Relaxed structures from a DFT study of S substituting for Al at the (101)[010] symmetric tilt grain boundary in θ-CuAl2

They can include metastable forms and reference structures, such as a clean host or a free molecule. Learned potentials proposed many of the starting structures, and made any amorphous part.

A bicrystal and its third vector (Al111Cu56S), relaxed in r2SCAN:
168
Lattice="9.0021 -3.8423 -0.0001 6.0014 7.6847 0.0002 0 0.0006 26.5642" pbc="T T T"
Cu 6.041 -1.51 0.002
Al 4.08 0.081 0.002
Al 10.083 0.084 0.002
Al 0.999 0.957 0.001
Al 6.995 0.961 0.001
Cu 3.039 2.336 0.002
Cu 9.04 2.335 0.002
Al 7.076 3.922 0.002
Al 13.077 3.918 0.002
Al 4.003 4.799 0.002
Al 10.003 4.794 0.002
Cu 6.043 6.178 0.002
Al 8.062 -1.408 1.561
Al 5.063 2.432 1.565
Al 11.064 2.433 1.563
Al 8.066 6.277 1.562
Cu 8.971 -3.805 1.955
Cu 5.967 0.037 1.953
Cu 11.969 0.04 1.953
Cu 8.965 3.879 1.954
Al 2.096 1.576 2.363
Al 8.09 1.575 2.364
Al 5.094 5.416 2.366
Al 11.096 5.416 2.363
Al 3.969 0.071 3.493
Al 9.965 0.073 3.49
Al 6.965 3.913 3.495
Al 12.968 3.91 3.488
Cu 8.998 -2.263 3.801
Cu 6 1.579 3.81
Cu 12 1.575 3.806
Cu 8.996 5.421 3.801
Al 6.96 -0.769 4.168
Al 3.965 3.075 4.164
Al 9.957 3.07 4.164
Al 6.956 6.913 4.168
Al 2.043 1.585 5.353
Al 8.04 1.582 5.362
Al 5.038 5.427 5.362
Al 11.035 5.419 5.353
Cu 2.998 -0.764 5.683
Cu 9.009 -0.764 5.686
Cu 6.005 3.082 5.695
Cu 11.998 3.075 5.683
Al 8.038 -3.103 6.021
Al 5.046 0.736 6.03
Al 11.045 0.738 6.031
Al 8.047 4.584 6.035
Al 6.971 -0.755 7.212
Al 3.972 3.092 7.221
Al 9.966 3.084 7.23
Al 6.968 6.933 7.221
Cu 3.006 0.749 7.554
Cu 9.008 0.753 7.562
Cu 6.007 4.602 7.563
Cu 12.005 4.586 7.551
Al 3.964 -1.602 7.886
Al 9.976 -1.588 7.896
Al 12.968 2.246 7.894
Al 6.981 2.258 7.899
Al 8.055 -3.095 9.068
Al 11.046 0.743 9.098
Al 5.047 0.751 9.051
Al 8.054 4.607 9.097
Cu 6.01 -1.599 9.424
Cu 3.027 2.259 9.433
Cu 6.013 6.103 9.447
Cu 9.012 2.24 9.473
Al 8.046 -0.106 9.749
Al 2.051 -0.07 9.756
Al 5.048 3.775 9.759
Al 11.05 3.764 9.761
Al 3.922 -1.575 10.917
Al 9.963 -1.588 10.891
Al 6.895 2.269 10.876
Al 12.942 2.282 10.916
Cu 5.989 -0.06 11.251
Cu 3.073 3.794 11.318
Cu 9.041 3.808 11.304
Cu 6.067 7.649 11.313
Al 6.979 -2.461 11.649
Al 4.013 1.408 11.66
Al 10.064 1.485 11.665
Al 7.005 5.287 11.684
Cu 9.02 -2.336 13.284
Al 5.212 -1.096 13.284
Al 11.158 -1.069 13.284
Al 1.97 -0.098 13.287
S 8.623 0.618 13.284
Cu 6.052 1.4 13.284
Cu 12.051 1.498 13.283
Al 14.098 2.858 13.284
Al 7.94 3.008 13.284
Al 5.017 3.732 13.286
Al 10.938 3.721 13.283
Cu 9.05 5.364 13.284
Al 6.981 -2.458 14.918
Al 4.012 1.407 14.907
Al 10.064 1.486 14.902
Al 7.003 5.286 14.884
Cu 3.072 3.794 15.249
Cu 5.988 -0.06 15.316
Cu 9.041 3.809 15.263
Cu 6.066 7.65 15.255
Al 3.922 -1.575 15.65
Al 9.963 -1.588 15.676
Al 6.895 2.269 15.692
Al 12.942 2.282 15.651
Al 2.051 -0.07 16.811
Al 8.045 -0.106 16.819
Al 5.047 3.775 16.809
Al 11.05 3.764 16.807
Cu 6.01 -1.599 17.143
Cu 9.012 2.239 17.094
Cu 3.026 2.26 17.134
Cu 6.013 6.103 17.121
Al 8.054 -3.095 17.499
Al 11.046 0.743 17.469
Al 5.047 0.751 17.516
Al 8.053 4.607 17.471
Al 3.964 -1.601 18.681
Al 9.976 -1.588 18.672
Al 12.967 2.246 18.673
Al 6.98 2.258 18.668
Cu 3.005 0.749 19.013
Cu 9.007 0.754 19.005
Cu 6.007 4.602 19.004
Cu 12.004 4.586 19.016
Al 3.971 3.092 19.347
Al 9.965 3.085 19.337
Al 6.967 6.934 19.347
Al 6.97 -0.755 19.356
Al 8.037 -3.102 20.546
Al 5.045 0.737 20.537
Al 11.044 0.738 20.537
Al 8.047 4.584 20.533
Cu 2.997 -0.763 20.884
Cu 9.008 -0.764 20.881
Cu 6.004 3.083 20.873
Cu 11.998 3.076 20.884
Al 2.043 1.585 21.214
Al 8.04 1.582 21.206
Al 5.037 5.427 21.205
Al 11.034 5.42 21.215
Al 6.959 -0.769 22.399
Al 3.964 3.076 22.403
Al 9.957 3.071 22.403
Al 6.955 6.914 22.399
Cu 8.998 -2.263 22.767
Cu 5.999 1.58 22.757
Cu 11.999 1.576 22.762
Cu 8.995 5.422 22.766
Al 3.968 0.072 23.074
Al 9.965 0.074 23.078
Al 6.964 3.914 23.073
Al 12.967 3.911 23.079
Al 2.095 1.577 24.204
Al 8.089 1.576 24.204
Al 5.094 5.417 24.201
Al 11.095 5.417 24.204
Cu 8.97 -3.805 24.613
Cu 5.967 0.038 24.614
Cu 11.969 0.041 24.614
Cu 8.965 3.88 24.614
Al 8.062 -1.407 25.007
Al 5.062 2.433 25.002
Al 11.064 2.434 25.005
Al 8.065 6.278 25.006

A bicrystal and its third vector (Al27Cu14S), relaxed in r2SCAN:
42
Lattice="3.0007 3.8423 0 -3.0007 3.8423 0.0001 -0.0002 0.0004 26.8012" pbc="T T T"
Al 1.073 3.904 0.001
Al -1.997 4.761 0.001
Cu 0.029 6.16 0.001
Al -0.947 2.421 1.566
Cu 2.948 3.867 1.958
Al -0.932 5.405 2.371
Al 0.936 3.9 3.493
Cu -0.028 1.565 3.817
Al -2.074 3.057 4.174
Al -0.986 5.422 5.366
Cu -0.035 3.065 5.704
Al 2.003 4.568 6.04
Al -2.071 3.073 7.248
Cu -0.046 4.578 7.572
Al 0.922 2.23 7.913
Al 1.981 4.559 9.095
Cu -0.037 6.079 9.459
Al -0.979 3.765 9.805
Al 0.937 2.284 10.967
Cu 2.97 3.836 11.285
Al 1.215 5.535 11.612
Cu 0.531 1.187 13.402
Al 1.98 3.129 13.402
S -0.008 4.655 13.402
Al 1.214 5.536 15.191
Cu 2.97 3.837 15.518
Al 0.937 2.284 15.836
Al -0.98 3.765 16.999
Cu -0.037 6.079 17.344
Al 1.981 4.56 17.708
Al 0.922 2.23 18.891
Cu -0.046 4.578 19.232
Al -2.072 3.074 19.555
Al 2.003 4.568 20.764
Cu -0.036 3.066 21.099
Al -0.986 5.422 21.437
Al -2.075 3.057 22.63
Cu -0.028 1.565 22.987
Al 0.935 3.901 23.31
Al -0.933 5.405 24.432
Cu 2.948 3.867 24.846
Al -0.947 2.421 25.237
